Relaxed point defects in SbP2AsIn4 (C2)

Each is one defect in a periodic cell, named by the atoms that it adds and removes. Nearby atoms may have rearranged, and its site needn't be the most stable one. Unless it was free, the lattice is the bulk crystal's, which may come from another functional.

One As vacancy (As5In24P12Sb6, charge -2, atomic moments summing to 0.6 μB), relaxed in r2SCAN+rVV10:
47
Lattice="6.7976 9.1422 -0.0072 6.7976 -9.1422 -0.0072 5.4506 0 -10.89" pbc="T T T"
P 10.16 6.04 -10.254
P 10.162 -6.055 -10.202
P 10.12 -0.049 -10.201
In 8.282 4.404 -9.651
In 8.247 -1.69 -9.567
In 15.077 1.444 -9.608
Sb 12.973 -3.066 -8.831
Sb 6.134 0.012 -8.817
Sb 12.93 3.066 -8.812
In 10.806 1.366 -8.163
In 10.796 7.431 -8.187
In 10.813 -4.718 -8.109
As 15.736 0.026 -7.474
As 8.863 -3.079 -7.412
As 8.909 3.081 -7.445
In 6.803 -4.502 -6.551
In 13.699 -1.43 -6.638
In 6.863 1.642 -6.636
P 11.622 -6.036 -6.081
P 11.585 -0.006 -6.142
P 11.563 6.166 -6.102
In 9.557 -1.439 -5.442
In 9.556 4.731 -5.429
In 9.862 -7.852 -5.208
P 7.648 -6.222 -4.812
P 7.545 -0.004 -4.795
P 7.672 6.302 -4.606
In 5.086 -0.951 -4.343
In 12.283 1.632 -4.275
In 12.377 -4.425 -4.185
As 10.19 -3.079 -3.454
As 10.201 3.07 -3.447
In 8.178 -4.721 -2.801
In 8.238 1.405 -2.792
In 8.556 7.879 -2.548
Sb 6.035 -2.896 -2.273
Sb 12.851 -0.014 -2.092
Sb 5.884 2.806 -2.111
In 3.588 0.933 -1.525
In 10.706 -1.628 -1.314
In 10.798 4.557 -1.318
P 8.864 -6.172 -0.763
P 8.839 0.008 -0.7
P 8.804 6.04 -0.696
In 6.719 4.646 -0.101
In 6.749 -7.404 -0.03
In 6.75 -1.357 -0.042

One As vacancy (As5In24P12Sb6, charge -4, atomic moments summing to 0.5 μB), relaxed in r2SCAN+rVV10:
47
Lattice="6.7976 9.1422 -0.0072 6.7976 -9.1422 -0.0072 5.4506 0 -10.89" pbc="T T T"
P 10.169 -6.079 -10.218
P 10.187 -0.001 -10.177
P 10.18 6.059 -10.241
In 8.296 4.405 -9.657
In 8.305 -1.64 -9.606
In 15.066 1.429 -9.626
Sb 12.934 -3.111 -8.832
Sb 6.137 -0.006 -8.813
Sb 12.94 3.103 -8.826
In 10.761 7.456 -8.152
In 10.774 -4.776 -8.072
In 10.834 1.368 -8.129
As 15.675 0.028 -7.48
As 8.847 -3.063 -7.42
As 8.887 3.049 -7.44
In 13.66 -1.47 -6.663
In 6.815 1.614 -6.611
In 6.742 -4.455 -6.547
P 11.479 -6.189 -6.067
P 11.594 0.004 -6.095
P 11.519 6.213 -6.047
In 9.552 -1.432 -5.424
In 9.508 4.734 -5.448
In 9.649 -7.995 -5.031
P 7.575 -6.162 -4.81
P 7.523 -0.018 -4.762
P 7.53 6.182 -4.677
In 12.309 -4.535 -4.264
In 5.009 -0.903 -4.16
In 12.272 1.64 -4.204
As 10.192 -3.104 -3.453
As 10.193 3.099 -3.438
In 8.73 7.979 -2.928
In 8.238 1.43 -2.792
In 8.203 -4.761 -2.749
Sb 6.088 -2.941 -2.252
Sb 12.952 -0.061 -2.094
Sb 5.978 2.922 -2.048
In 3.789 0.919 -1.656
In 10.75 -1.61 -1.33
In 10.794 4.596 -1.301
P 8.862 6.197 -0.793
P 8.949 -6.213 -0.748
P 8.839 -0.01 -0.719
In 6.836 4.78 -0.113
In 6.798 -7.407 -0.041
In 6.757 -1.375 -0.031

One P vacancy (As6In24P11Sb6, charge +1), loosely relaxed in r2SCAN+rVV10:
47
Lattice="6.7976 9.1422 -0.0072 6.7976 -9.1422 -0.0072 5.4506 0 -10.89" pbc="T T T"
In 12.235 4.761 -10.851
P 10.359 -6.137 -10.286
P 10.089 6.003 -10.223
P 10.133 -0.025 -10.15
In 15.197 1.457 -9.658
In 8.209 -1.616 -9.576
In 8.16 4.37 -9.622
Sb 6.098 0.112 -8.991
Sb 12.895 -3.047 -8.85
Sb 12.987 3.009 -8.808
In 10.746 -4.718 -8.194
In 10.767 7.5 -8.226
In 10.811 1.373 -8.099
As 15.655 0.007 -7.48
As 8.839 3.019 -7.452
As 8.822 -3.067 -7.447
In 13.623 -1.441 -6.66
In 6.76 1.568 -6.698
In 6.771 -4.487 -6.613
P 11.527 -6.079 -6.152
P 11.527 6.144 -6.166
P 11.529 -0.066 -6.093
In 9.528 -7.532 -5.47
In 9.514 4.685 -5.462
In 9.496 -1.513 -5.429
P 7.502 -0.008 -4.81
P 7.479 6.102 -4.778
P 7.496 -6.124 -4.749
In 12.213 -4.488 -4.27
In 5.447 -1.418 -4.269
In 12.237 1.548 -4.219
As 10.182 3.059 -3.469
As 10.157 -3.096 -3.365
As 3.337 -0.02 -3.45
In 8.245 1.386 -2.793
In 8.193 -4.792 -2.672
In 8.197 7.471 -2.734
Sb 6.083 -3.053 -2.076
Sb 6.077 3.061 -2.064
Sb 12.996 0.113 -1.951
In 10.796 -1.577 -1.272
In 3.989 1.368 -1.292
In 10.747 4.457 -1.277
P 8.873 0.024 -0.714
P 8.852 6.066 -0.685
In 7.361 -6.971 -0.194
In 6.791 -1.286 -0.032

One P vacancy (As6In24P11Sb6, charge -1), relaxed in r2SCAN+rVV10:
47
Lattice="6.7976 9.1422 -0.0072 6.7976 -9.1422 -0.0072 5.4506 0 -10.89" pbc="T T T"
In 12.244 -7.368 -10.847
In 12.189 -1.505 -10.795
P 10.121 -6.114 -10.192
P 10.186 -0.006 -10.224
P 10.189 6.099 -10.201
In 15.077 1.322 -9.719
In 8.262 4.507 -9.559
In 8.213 -1.473 -9.517
Sb 13.001 3.049 -8.865
Sb 12.706 -3.336 -8.662
Sb 6.113 0.248 -8.587
In 10.841 1.399 -8.163
In 10.8 7.568 -8.164
In 10.495 -5.136 -7.773
As 8.834 -3.034 -7.466
As 15.558 -0.054 -7.52
As 8.932 3.059 -7.451
In 13.539 -1.535 -6.668
In 6.764 -4.434 -6.644
In 6.738 2.024 -6.314
P 11.542 0.005 -6.117
P 11.541 6.176 -6.131
In 9.515 -7.236 -5.839
In 9.58 4.679 -5.462
In 9.553 -1.501 -5.437
P 7.44 -6.07 -4.798
P 7.564 0.03 -4.783
P 7.564 6.101 -4.755
In 5.726 4.255 -4.545
In 5.463 -1.336 -4.26
In 12.2 1.627 -4.229
As 3.416 0.237 -3.659
As 10.412 -3.276 -3.617
As 10.129 3.05 -3.401
In 8.31 -4.697 -2.819
In 8.333 7.627 -2.841
In 8.245 1.293 -2.682
Sb 6.11 -3.059 -2.124
Sb 12.92 0.014 -2.055
Sb 6.157 3.04 -2.042
In 10.831 -1.751 -1.418
In 3.972 1.453 -1.341
In 10.73 4.531 -1.267
P 8.878 -6.073 -0.705
P 8.853 -0.236 -0.708
P 8.877 6.245 -0.699
In 6.842 4.835 -0.017

One P vacancy (As6In24P11Sb6, charge -3), relaxed in r2SCAN+rVV10:
47
Lattice="6.7976 9.1422 -0.0072 6.7976 -9.1422 -0.0072 5.4506 0 -10.89" pbc="T T T"
P 10.155 0.096 -10.308
P 10.117 -6.085 -10.191
P 10.072 5.951 -10.213
In 8.264 3.914 -9.844
In 8.266 -1.483 -9.62
In 15.04 1.446 -9.622
Sb 6.061 0.143 -8.994
Sb 13.081 -3.183 -8.914
Sb 12.862 3.047 -8.85
In 10.796 7.467 -8.254
In 10.791 -4.657 -8.173
In 10.735 1.331 -8.128
As 8.828 -3.008 -7.488
As 15.668 -0.014 -7.49
As 8.843 3.016 -7.354
In 6.766 -4.472 -6.679
In 13.612 -1.502 -6.731
In 6.762 1.549 -6.664
P 11.526 -6.066 -6.133
P 11.524 -0.091 -6.129
P 11.521 6.159 -6.137
In 9.535 -7.571 -5.442
In 9.498 -1.53 -5.393
In 9.533 4.662 -5.411
P 7.478 -6.126 -4.871
P 7.487 -0.03 -4.76
P 7.52 6.154 -4.757
In 12.284 1.523 -4.268
In 12.244 -4.441 -4.246
In 5.406 -1.446 -4.147
As 10.08 -3.18 -3.381
As 10.255 3.047 -3.435
As 3.433 0.132 -3.3
In 8.316 1.375 -2.771
In 8.233 7.621 -2.747
In 8.388 -5.311 -2.532
Sb 6.269 -3.201 -2.122
Sb 6.195 3.052 -2.123
Sb 12.927 0.139 -1.924
In 10.794 -1.657 -1.31
In 10.786 4.54 -1.276
In 3.729 2.014 -1.17
P 8.867 -0.048 -0.701
P 8.88 6.163 -0.71
In 7.094 -6.779 -0.102
In 6.801 4.819 -0.06
In 6.747 -1.378 -0.027

One P vacancy (As6In24P11Sb6, charge -2, atomic moments summing to 0.5 μB), relaxed in r2SCAN+rVV10:
47
Lattice="6.7976 9.1422 -0.0072 6.7976 -9.1422 -0.0072 5.4506 0 -10.89" pbc="T T T"
In 12.235 -7.366 -10.834
In 12.216 -1.458 -10.811
P 10.189 0.003 -10.23
P 10.183 6.085 -10.203
P 10.163 -6.071 -10.081
In 15.096 1.372 -9.676
In 8.229 -1.516 -9.557
In 8.262 4.495 -9.544
Sb 12.97 3.055 -8.874
Sb 12.726 -3.294 -8.703
Sb 6.148 0.186 -8.631
In 10.819 7.545 -8.177
In 10.819 1.395 -8.145
In 10.592 -5.068 -7.594
As 8.843 -3.017 -7.458
As 15.577 -0.073 -7.527
As 8.874 3.019 -7.428
In 13.564 -1.537 -6.679
In 6.781 -4.44 -6.648
In 6.638 1.92 -6.311
P 11.548 -0.007 -6.114
P 11.541 6.155 -6.129
In 9.604 -7.301 -5.825
In 9.564 4.664 -5.464
In 9.545 -1.502 -5.403
P 7.488 -6.089 -4.811
In 12.377 -4.791 -4.814
P 7.562 -0.007 -4.761
P 7.565 6.103 -4.756
In 5.453 -1.365 -4.242
In 12.235 1.62 -4.239
As 3.412 0.2 -3.616
As 10.389 -3.216 -3.549
As 10.163 3.046 -3.401
In 8.313 -4.691 -2.816
In 8.329 7.597 -2.824
In 8.218 1.347 -2.709
Sb 6.104 3.118 -2.219
Sb 6.11 -3.072 -2.105
Sb 12.919 0.014 -2.044
In 10.782 -1.696 -1.373
In 4.007 1.484 -1.345
In 10.756 4.491 -1.231
P 8.877 -6.079 -0.7
P 8.838 -0.135 -0.695
P 8.875 6.183 -0.709
In 6.805 4.792 -0.081

One P vacancy (As6In24P11Sb6, charge -4, atomic moments summing to 0.5 μB), relaxed in r2SCAN+rVV10:
47
Lattice="6.7976 9.1422 -0.0072 6.7976 -9.1422 -0.0072 5.4506 0 -10.89" pbc="T T T"
In 12.206 -1.394 -10.887
P 10.176 0.052 -10.272
P 10.165 -6.113 -10.209
P 10.11 6.007 -10.201
In 8.252 4.013 -9.951
In 8.268 -1.506 -9.607
In 15.057 1.444 -9.648
Sb 6.076 0.132 -8.966
Sb 13.077 -3.171 -8.874
Sb 12.877 3.046 -8.871
In 10.795 -4.674 -8.181
In 10.825 7.479 -8.222
In 10.728 1.36 -8.132
As 8.832 -3.025 -7.481
As 15.665 -0.007 -7.497
As 8.829 3.059 -7.416
In 6.781 -4.507 -6.67
In 13.602 -1.48 -6.711
In 6.784 1.572 -6.667
P 11.524 -6.073 -6.133
P 11.541 -0.027 -6.125
P 11.529 6.113 -6.142
In 9.513 -7.563 -5.444
In 9.523 -1.488 -5.417
In 9.524 4.634 -5.423
P 7.495 -6.098 -4.812
P 7.49 -0.017 -4.768
P 7.516 6.131 -4.757
In 12.237 -4.459 -4.231
In 5.405 -1.457 -4.189
In 12.29 1.553 -4.236
As 10.084 -3.145 -3.426
As 10.23 3.044 -3.417
As 3.44 0.103 -3.348
In 8.264 1.392 -2.753
In 8.242 7.612 -2.768
In 8.431 -5.226 -2.446
Sb 6.251 -3.167 -2.127
Sb 6.085 3.004 -2.085
Sb 12.922 0.108 -1.927
In 10.798 -1.664 -1.334
In 10.797 4.538 -1.265
In 3.571 1.889 -1.116
P 8.864 -0.058 -0.709
P 8.881 6.156 -0.717
In 7.181 -6.841 -0.131
In 6.792 4.818 -0.082

One interstitial In atom (As6In25P12Sb6, charge +1), relaxed in r2SCAN+rVV10:
49
Lattice="6.7976 9.1422 -0.0072 6.7976 -9.1422 -0.0072 5.4506 0 -10.89" pbc="T T T"
In 12.266 -1.341 -10.854
P 10.171 -6.133 -10.216
P 10.182 -0.015 -10.219
In 17.106 -0.043 -10.231
P 10.187 6.19 -10.214
In 8.308 -1.653 -9.665
In 14.817 1.613 -9.562
In 8.338 4.553 -9.577
Sb 12.936 -3.07 -8.793
Sb 6.219 -0.012 -8.787
Sb 12.725 3.198 -8.777
In 10.781 -4.725 -8.162
In 10.727 1.359 -8.145
In 10.887 7.36 -7.89
As 8.84 -3.059 -7.507
As 15.643 0.007 -7.476
As 8.849 3.064 -7.455
In 6.83 -4.476 -6.592
In 13.606 -1.444 -6.638
In 6.802 1.64 -6.629
P 11.518 -6.116 -6.154
P 11.541 0.005 -6.151
P 11.564 6.009 -5.905
In 9.497 -1.412 -5.561
In 9.526 -7.569 -5.448
In 9.486 4.59 -5.398
P 7.511 -6.127 -4.79
P 7.513 0.016 -4.792
P 7.513 6.095 -4.776
In 12.275 -4.523 -4.32
In 12.223 1.623 -4.304
In 5.482 -1.404 -4.157
As 10.143 -3.133 -3.672
As 3.393 0.003 -3.432
As 10.179 3.004 -3.426
In 8.24 -4.72 -2.814
In 8.241 1.362 -2.757
In 8.283 7.462 -2.769
Sb 12.935 0.006 -2.133
Sb 6.13 3.062 -2.103
Sb 6.149 -3.062 -2.036
In 10.65 -1.737 -1.566
In 4.029 1.424 -1.314
In 10.791 4.457 -1.317
P 9.055 -5.979 -0.753
P 8.855 -0.008 -0.705
P 8.892 6.059 -0.733
In 7.017 -7.256 -0.058
In 6.764 4.842 -0.068

One interstitial In atom (As6In25P12Sb6, charge -1), loosely relaxed in r2SCAN+rVV10:
49
Lattice="6.7976 9.1422 -0.0072 6.7976 -9.1422 -0.0072 5.4506 0 -10.89" pbc="T T T"
P 10.251 -6.038 -10.318
P 10.145 6.087 -10.299
P 10.198 -0.033 -10.242
In 15.012 -4.629 -9.765
In 15.147 1.531 -9.807
In 8.321 -1.589 -9.572
Sb 6.135 -0.025 -8.841
Sb 12.89 3.021 -8.848
Sb 12.977 -3.123 -8.686
In 13.078 -0.259 -8.309
In 10.788 -4.737 -8.189
In 10.559 1.48 -8.172
In 10.756 7.446 -8.234
As 15.755 0.101 -7.608
As 8.873 -3.067 -7.464
As 8.71 3.167 -7.53
In 6.769 -4.446 -6.711
In 6.746 1.636 -6.696
P 11.414 0.105 -6.161
P 11.481 6.098 -6.184
P 11.501 -6.087 -6.135
In 9.509 -7.549 -5.469
In 9.506 -1.444 -5.486
In 9.519 4.603 -5.463
In 14.072 -0.672 -5.379
P 7.468 0.016 -4.864
P 7.508 -6.045 -4.845
P 7.559 5.971 -4.659
In 5.388 -1.385 -4.356
In 12.236 -4.491 -4.283
In 12.277 1.634 -4.252
As 10.195 -3.024 -3.481
As 10.161 2.992 -3.474
As 3.325 -0.045 -3.442
In 8.276 -4.707 -2.83
In 8.205 1.339 -2.818
In 8.296 7.308 -2.601
Sb 6.094 -3.067 -2.248
Sb 12.953 -0.031 -2.089
Sb 6.085 3.015 -2.116
In 10.741 -1.552 -1.352
In 10.779 4.479 -1.405
In 3.981 1.356 -1.327
P 8.883 -6.141 -0.793
P 8.788 -0.038 -0.759
P 8.915 5.997 -0.566
In 6.832 -7.433 -0.028
In 6.762 -1.534 -0.036
In 6.759 4.737 -0.027

One interstitial In atom (As6In25P12Sb6, charge -3), loosely relaxed in r2SCAN+rVV10:
49
Lattice="6.7976 9.1422 -0.0072 6.7976 -9.1422 -0.0072 5.4506 0 -10.89" pbc="T T T"
In 12.237 -1.143 -10.707
In 11.272 7.364 -10.686
In 12.511 4.427 -10.565
In 15.287 -3.81 -10.453
P 10.16 -6.153 -10.21
P 10.143 0.167 -10.155
In 16.088 0.477 -9.994
In 8.314 -1.545 -9.687
P 10.596 5.254 -9.035
Sb 13.072 -3.019 -8.808
Sb 6.148 0.006 -8.812
Sb 13.436 2.514 -8.763
In 10.846 -4.705 -8.215
In 10.81 1.688 -8.126
As 8.853 -3.034 -7.608
As 8.756 3.279 -7.642
In 10.895 7.424 -7.596
As 15.705 -0.004 -7.344
In 13.592 4.58 -6.859
In 6.89 1.716 -6.674
In 13.587 -1.374 -6.606
P 11.484 0.079 -6.214
P 11.529 -6.086 -6.144
In 9.425 -1.327 -5.676
P 11.692 5.939 -5.74
In 9.474 4.598 -5.49
In 9.522 -7.522 -5.372
P 7.496 -6.029 -4.867
P 7.418 0.024 -4.831
P 7.5 6.131 -4.765
In 12.201 1.757 -4.408
In 12.207 -4.409 -4.338
In 5.503 -1.464 -3.989
As 10.021 -3.071 -3.847
As 3.38 -0.003 -3.363
As 10.135 3.103 -3.432
In 8.111 1.509 -2.868
In 8.196 -4.716 -2.843
In 8.111 7.555 -2.736
Sb 12.676 0.074 -2.274
Sb 6.061 3.241 -2.055
Sb 6.19 -3.033 -1.822
In 10.246 -1.774 -1.607
In 3.982 1.526 -1.298
In 10.749 4.508 -1.258
P 8.706 0.12 -0.874
P 8.916 -5.974 -0.748
P 8.788 6.102 -0.692
In 6.833 -7.35 -0.12

One interstitial In atom (As6In25P12Sb6, charge -2, atomic moments summing to 0.5 μB), loosely relaxed in r2SCAN+rVV10:
49
Lattice="6.7976 9.1422 -0.0072 6.7976 -9.1422 -0.0072 5.4506 0 -10.89" pbc="T T T"
In 12.225 -1.185 -10.701
In 12.451 4.636 -10.639
In 15.246 -3.819 -10.526
In 17.537 -1.393 -10.424
P 10.236 -6.137 -10.237
P 10.144 0.137 -10.153
In 15.672 0.843 -9.821
In 8.305 -1.564 -9.706
P 10.566 5.381 -9.091
Sb 13.357 2.644 -8.879
Sb 13.099 -3.038 -8.807
Sb 6.148 -0.016 -8.812
In 10.863 -4.69 -8.211
In 10.833 1.629 -8.137
As 8.841 3.296 -7.685
As 8.853 -3.041 -7.62
In 10.99 7.404 -7.459
As 15.768 -0.052 -7.277
In 6.858 -4.606 -6.814
In 6.936 1.744 -6.728
In 13.628 -1.411 -6.603
P 11.564 -6.09 -6.166
P 11.521 0.04 -6.227
In 9.425 -1.321 -5.701
P 11.75 5.87 -5.672
In 9.509 4.554 -5.484
In 9.582 -7.53 -5.35
P 7.497 -6.128 -4.857
P 7.445 0.066 -4.846
P 7.542 6.093 -4.769
In 12.214 1.639 -4.362
In 12.224 -4.42 -4.349
In 5.568 -1.453 -3.987
As 9.993 -3.122 -3.911
As 3.432 -0.019 -3.357
As 10.168 3.043 -3.435
In 8.188 -4.765 -2.864
In 8.092 1.538 -2.856
In 8.191 7.509 -2.754
Sb 12.714 -0.076 -2.222
Sb 6.045 3.267 -2.045
Sb 6.21 -3.054 -1.835
In 10.193 -1.806 -1.707
In 4.005 1.512 -1.29
In 10.781 4.473 -1.303
P 8.686 0.085 -0.905
P 8.917 -6.013 -0.768
P 8.875 6.089 -0.73
In 6.862 -7.407 -0.134

One interstitial Sb atom (As6In24P12Sb7, charge +1), loosely relaxed in r2SCAN+rVV10:
49
Lattice="6.7976 9.1422 -0.0072 6.7976 -9.1422 -0.0072 5.4506 0 -10.89" pbc="T T T"
In 12.279 4.777 -10.871
P 10.034 -6.022 -10.345
P 10.146 0.065 -10.183
P 10.104 5.951 -10.246
In 14.929 -4.677 -9.642
In 8.222 -1.456 -9.516
In 15.097 1.43 -9.528
Sb 5.845 0.054 -9.054
Sb 12.879 -2.959 -8.865
Sb 13.004 3.094 -8.788
In 10.602 -4.465 -8.468
In 10.642 7.378 -8.254
In 10.891 1.421 -8.169
As 9.026 3.179 -7.488
As 8.773 -2.919 -7.416
As 15.635 -0.012 -7.418
In 13.57 -1.412 -6.657
P 5.262 0.818 -6.723
In 6.766 -4.426 -6.609
In 7.566 1.512 -6.267
Sb 11.285 -5.976 -6.245
P 11.544 6.203 -6.178
P 11.55 0.047 -6.126
In 9.747 -1.57 -5.366
In 9.572 4.778 -5.427
In 9.166 -7.56 -5.306
P 7.556 6.185 -4.757
P 7.306 -5.991 -4.684
P 7.841 -0.161 -4.465
In 5.454 -1.184 -4.442
In 12.107 1.665 -4.23
In 5.672 4.627 -4.102
As 10.304 -3.188 -3.403
As 3.37 0.071 -3.399
As 10.12 3.163 -3.434
In 8.175 -4.593 -2.738
In 8.259 7.557 -2.725
In 8.405 1.393 -2.558
Sb 6.037 -2.874 -2.202
Sb 12.836 -0.002 -2.125
Sb 6.182 2.956 -1.979
In 10.713 4.667 -1.36
In 10.76 -1.675 -1.285
In 3.917 1.49 -1.261
P 8.798 -6.059 -0.746
P 8.939 -0.042 -0.574
P 8.819 6.223 -0.624
In 6.652 -7.245 -0.189
In 6.759 -1.252 -0.065

One interstitial Sb atom (As6In24P12Sb7, charge +3), loosely relaxed in r2SCAN+rVV10:
49
Lattice="6.7976 9.1422 -0.0072 6.7976 -9.1422 -0.0072 5.4506 0 -10.89" pbc="T T T"
In 12.264 -1.345 -10.847
P 10.191 -6.21 -10.212
Sb 17.2 -0.052 -10.246
P 10.183 -0.018 -10.208
P 10.214 6.286 -10.229
In 8.329 -1.685 -9.699
In 14.742 1.631 -9.57
In 8.314 4.623 -9.556
Sb 12.887 -3.076 -8.791
Sb 6.201 -0.035 -8.787
Sb 12.683 3.221 -8.772
In 10.756 -4.753 -8.142
In 10.722 1.347 -8.129
In 10.854 7.328 -7.794
As 8.826 -3.058 -7.517
As 15.648 0.01 -7.514
As 8.838 3.067 -7.482
In 13.586 -1.45 -6.662
In 6.853 -4.501 -6.583
In 6.768 1.69 -6.612
P 11.494 -6.097 -6.126
P 11.551 0.008 -6.127
P 11.576 5.971 -5.874
In 9.492 -1.403 -5.577
In 9.532 -7.578 -5.445
In 9.455 4.587 -5.413
P 7.508 -6.164 -4.778
P 7.497 0.016 -4.817
P 7.517 6.128 -4.781
In 12.305 -4.508 -4.306
In 12.183 1.655 -4.297
In 5.477 -1.408 -4.149
As 10.132 -3.153 -3.713
As 3.385 -0.001 -3.43
As 10.149 3.012 -3.437
In 8.229 -4.728 -2.823
In 8.232 1.367 -2.773
In 8.328 7.423 -2.749
Sb 12.955 0.002 -2.094
Sb 6.129 3.071 -2.09
Sb 6.158 -3.064 -2.028
In 10.588 -1.761 -1.634
In 4.05 1.405 -1.313
In 10.822 4.412 -1.336
P 9.128 -5.938 -0.755
P 8.878 -0.014 -0.71
P 8.931 6.013 -0.735
In 7.096 -7.162 -0.06
In 6.782 4.868 -0.078

One interstitial Sb atom (As6In24P12Sb7, charge -1), loosely relaxed in r2SCAN+rVV10:
49
Lattice="6.7976 9.1422 -0.0072 6.7976 -9.1422 -0.0072 5.4506 0 -10.89" pbc="T T T"
In 12.182 -7.291 -10.873
In 12.341 4.858 -10.68
P 10.022 -6.02 -10.401
P 10.199 0.027 -10.255
P 10.184 6.111 -10.161
In 8.142 -1.395 -9.734
In 15.109 1.391 -9.635
In 8.26 4.494 -9.627
Sb 12.79 -3.134 -8.958
Sb 6.113 0.228 -8.715
Sb 13.058 3.052 -8.711
In 10.361 -4.346 -8.443
In 10.874 1.39 -8.204
In 10.795 7.585 -8.151
As 8.606 -2.757 -7.48
As 15.422 -0.208 -7.549
As 9.008 3.114 -7.518
Sb 11.015 -6.648 -7.224
In 13.414 -1.612 -6.76
In 6.799 -4.435 -6.548
In 7.27 1.547 -6.393
P 11.526 -0.006 -6.147
P 11.549 6.193 -6.148
In 9.098 -7.651 -5.563
In 9.548 4.75 -5.526
In 9.675 -1.581 -5.375
P 5.389 2.448 -5.008
P 7.588 6.218 -4.796
P 7.36 -6.047 -4.667
P 7.721 -0.2 -4.613
In 5.451 -1.341 -4.284
In 12.139 1.594 -4.232
In 5.78 4.665 -4.032
As 10.075 3.063 -3.574
As 3.395 0.122 -3.511
As 10.351 -3.192 -3.436
In 8.306 7.609 -2.77
In 8.278 -4.668 -2.728
In 8.258 1.367 -2.694
Sb 6.081 -3.019 -2.138
Sb 12.902 0.035 -2.049
Sb 6.268 3.082 -1.784
In 10.673 4.515 -1.49
In 10.811 -1.668 -1.322
In 4.018 1.508 -1.34
P 8.875 -6.09 -0.707
P 8.932 -0.056 -0.707
P 8.868 6.156 -0.743
In 6.812 -1.297 -0.07

One interstitial Sb atom (As6In24P12Sb7, charge +2, atomic moments summing to 0.5 μB), loosely relaxed in r2SCAN+rVV10:
49
Lattice="6.7976 9.1422 -0.0072 6.7976 -9.1422 -0.0072 5.4506 0 -10.89" pbc="T T T"
In 12.214 -1.309 -10.851
Sb 17.514 -0.413 -10.389
P 10.206 -6.08 -10.218
P 10.151 0.012 -10.191
P 10.254 6.174 -10.212
In 8.318 -1.665 -9.672
In 15.082 1.42 -9.635
In 8.257 4.629 -9.552
Sb 12.883 -2.999 -8.763
Sb 12.928 3.036 -8.841
Sb 6.252 -0.006 -8.745
In 10.772 1.408 -8.153
In 10.752 -4.687 -8.147
In 10.855 7.326 -7.738
As 8.8 -3.046 -7.502
As 8.851 3.089 -7.487
As 15.672 -0.026 -7.427
In 6.835 -4.553 -6.638
In 13.579 -1.391 -6.611
In 6.767 1.741 -6.592
P 11.473 -6.067 -6.132
P 11.509 0.043 -6.129
P 11.59 5.926 -5.854
In 9.456 -1.367 -5.593
In 9.524 -7.574 -5.421
In 9.436 4.595 -5.403
P 7.497 -6.156 -4.775
P 7.47 0.041 -4.823
P 7.489 6.126 -4.774
In 12.26 -4.484 -4.301
In 12.133 1.713 -4.319
In 5.478 -1.415 -4.156
As 10.077 -3.14 -3.741
As 3.397 0.001 -3.415
As 10.102 3.038 -3.402
In 8.195 -4.72 -2.817
In 8.186 1.371 -2.768
In 8.309 7.442 -2.766
Sb 12.954 0.018 -2.175
Sb 6.095 3.081 -2.102
Sb 6.135 -3.049 -2.02
In 10.503 -1.752 -1.662
In 4.015 1.429 -1.295
In 10.777 4.484 -1.312
P 9.069 -5.933 -0.745
P 8.813 -0.036 -0.748
P 8.882 6.069 -0.723
In 7.012 -7.134 -0.038
In 6.833 4.769 -0.027

One interstitial As atom (As7In24P12Sb6, charge +1), loosely relaxed in r2SCAN+rVV10:
49
Lattice="6.7976 9.1422 -0.0072 6.7976 -9.1422 -0.0072 5.4506 0 -10.89" pbc="T T T"
In 12.22 -1.321 -10.858
In 12.332 4.663 -10.811
As 17.916 -0.757 -10.531
P 10.239 -6.055 -10.237
P 10.177 0.015 -10.192
P 10.302 6.125 -10.218
In 15.54 1.079 -9.767
In 8.327 -1.637 -9.643
In 8.281 4.59 -9.586
Sb 13.2 2.822 -8.912
Sb 12.908 -3.027 -8.782
Sb 6.243 0.002 -8.749
In 10.883 1.442 -8.183
In 10.766 -4.699 -8.133
In 10.829 7.364 -7.813
As 8.829 -3.05 -7.49
As 8.909 3.079 -7.503
As 15.697 -0.056 -7.384
In 6.853 -4.625 -6.74
In 13.576 -1.408 -6.625
In 6.815 1.734 -6.606
P 11.51 -6.079 -6.122
P 11.52 0.037 -6.132
P 11.628 5.911 -5.968
In 9.484 -1.392 -5.556
In 9.547 -7.575 -5.404
In 9.473 4.611 -5.43
P 7.523 -6.138 -4.783
P 7.493 0.029 -4.824
P 7.502 6.112 -4.786
In 12.274 -4.494 -4.279
In 12.163 1.718 -4.329
In 5.501 -1.465 -4.22
As 10.11 -3.136 -3.672
As 3.424 -0.046 -3.435
As 10.118 3.05 -3.416
In 8.212 -4.733 -2.79
In 8.209 1.369 -2.773
In 8.273 7.455 -2.766
Sb 12.928 0.017 -2.185
Sb 6.119 3.066 -2.083
Sb 6.127 -3.057 -2.039
In 10.562 -1.748 -1.579
In 4.026 1.405 -1.318
In 10.742 4.512 -1.31
P 8.832 -0.084 -0.778
P 9.023 -6.015 -0.737
P 8.847 6.092 -0.698
In 6.942 -7.221 -0.033

One interstitial As atom (As7In24P12Sb6, charge -1), loosely relaxed in r2SCAN+rVV10:
49
Lattice="6.7976 9.1422 -0.0072 6.7976 -9.1422 -0.0072 5.4506 0 -10.89" pbc="T T T"
In 12.201 -7.315 -10.861
In 12.337 4.84 -10.747
P 10.036 -6.057 -10.4
P 10.187 0.029 -10.249
P 10.2 6.108 -10.169
In 15.088 1.389 -9.664
In 8.154 -1.408 -9.647
In 8.27 4.509 -9.613
Sb 12.777 -3.189 -8.885
Sb 6.105 0.235 -8.667
Sb 13.048 3.065 -8.741
In 10.424 -4.57 -8.335
In 10.884 1.393 -8.202
In 10.796 7.576 -8.15
As 15.421 -0.205 -7.589
As 8.707 -2.858 -7.476
As 9.025 3.121 -7.508
As 10.992 -6.75 -7.178
In 13.423 -1.592 -6.739
In 6.789 -4.416 -6.571
In 7.233 1.61 -6.392
P 11.529 0.009 -6.134
P 11.548 6.203 -6.133
In 9.124 -7.631 -5.644
In 9.559 4.74 -5.502
In 9.659 -1.565 -5.386
P 5.281 2.526 -5.133
P 7.61 6.233 -4.784
P 7.392 -6.039 -4.705
P 7.702 -0.17 -4.647
In 5.443 -1.317 -4.275
In 12.164 1.618 -4.227
In 5.746 4.706 -4.093
As 3.382 0.155 -3.536
As 10.089 3.065 -3.534
As 10.335 -3.159 -3.426
In 8.326 7.62 -2.755
In 8.287 -4.677 -2.74
In 8.265 1.343 -2.696
Sb 6.086 -3.023 -2.143
Sb 12.908 0.039 -2.048
Sb 6.257 3.082 -1.872
In 10.681 4.535 -1.448
In 10.805 -1.651 -1.307
In 4.018 1.514 -1.345
P 8.877 -6.083 -0.696
P 8.883 -0.092 -0.696
P 8.875 6.185 -0.71
In 6.775 -1.358 -0.021
